Relaxed surfaces of Ni8Pt3PdIr4O32 (Pmm2)

Miller indices refer to the conventional cell with roughly a = 6.2 Å, b = 6.4 Å, c = 12.2 Å. A slab's termination, or an adsorbate's site, needn't be the most stable one. Unless it was free, the lattice is the bulk crystal's, which may come from another functional.

A (010) slab with H added as an adsorbate (HIr8Ni16O64Pd2Pt6), relaxed in RPBE with the first 48 atoms held:
97
Lattice="6.316 0 0 0 12.3398 0 0 0 26.8387" pbc="T T F"
O 3.158 1.597 5.91
O 3.158 4.574 5.913
O 3.158 7.758 5.907
O 3.158 10.746 5.903
O 1.159 0.001 6.967
O 5.157 0.001 6.967
O 1.161 6.167 6.972
O 5.155 6.167 6.972
Pt 3.158 -0.001 7.14
O 1.22 3.086 7.125
Ir 3.158 3.085 7.147
O 5.096 3.086 7.125
Pt 3.158 6.169 7.146
O 1.219 9.251 7.112
Ir 3.158 9.254 7.139
O 5.097 9.251 7.112
Ni 0 1.525 7.282
Ni 0 4.645 7.286
Ni 0 7.687 7.289
Ni 0 10.82 7.286
O 3.158 1.566 8.41
O 3.158 4.604 8.417
O 3.158 7.734 8.404
O 3.158 10.771 8.388
O 0 1.554 9.238
O 0 4.637 9.249
O 0 7.685 9.226
O 0 10.799 9.212
Ni 3.158 1.531 10.501
Ir 0 3.079 10.501
O 1.893 3.084 10.501
O 4.423 3.084 10.501
Ni 3.158 4.63 10.501
Ir 0 6.194 10.501
O 1.897 6.184 10.501
O 4.419 6.184 10.501
Ni 3.158 7.734 10.501
Pd 0 9.258 10.501
O 1.984 9.262 10.501
O 4.332 9.262 10.501
Ni 3.158 10.781 10.501
Pt 0 12.319 10.501
O 1.959 12.317 10.501
O 4.357 12.317 10.501
O 0 1.561 11.763
O 0 4.631 11.751
O 0 7.689 11.777
O 0 10.794 11.793
O 3.156 1.564 12.539
O 3.155 4.603 12.529
O 3.156 7.738 12.546
O 3.156 10.771 12.564
O 1.2 0.004 13.836
O 5.116 0.004 13.83
Ni 0 1.54 13.827
O 1.252 3.086 13.828
Ir 3.157 3.084 13.796
O 5.062 3.086 13.823
Ni 6.315 4.629 13.836
O 1.198 6.166 13.827
Pt 3.157 6.171 13.799
O 5.116 6.165 13.822
Ni 6.315 7.706 13.83
O 1.257 9.254 13.842
Ir 3.158 9.256 13.811
O 5.06 9.254 13.835
Pt 3.158 12.338 13.811
Ni 0 10.808 13.874
O 3.163 1.566 15.071
O 3.159 4.604 15.056
O 3.163 7.733 15.07
O 3.163 10.775 15.084
O 6.307 1.55 15.915
O 6.304 4.628 15.925
O 6.306 7.71 15.901
O 6.306 10.8 15.914
Ni 3.149 1.504 17.032
Ni 3.149 4.625 17.008
Ni 3.15 7.75 17.037
Ni 3.142 10.773 17.041
Pt 6.31 0.021 17.178
O 1.924 3.076 17.194
O 4.372 3.074 17.204
Ir 6.306 3.083 17.178
O 1.924 6.182 17.173
O 4.373 6.182 17.183
Ir 6.307 6.185 17.173
Pd 6.309 9.217 17.186
O 2.013 9.238 17.347
O 1.987 12.333 17.324
O 4.29 9.25 17.382
O 4.315 12.324 17.358
O 6.308 1.593 18.423
O 6.312 4.633 18.381
O 6.308 7.636 18.428
O 0.047 10.8 18.567
H 5.499 10.8 19.024
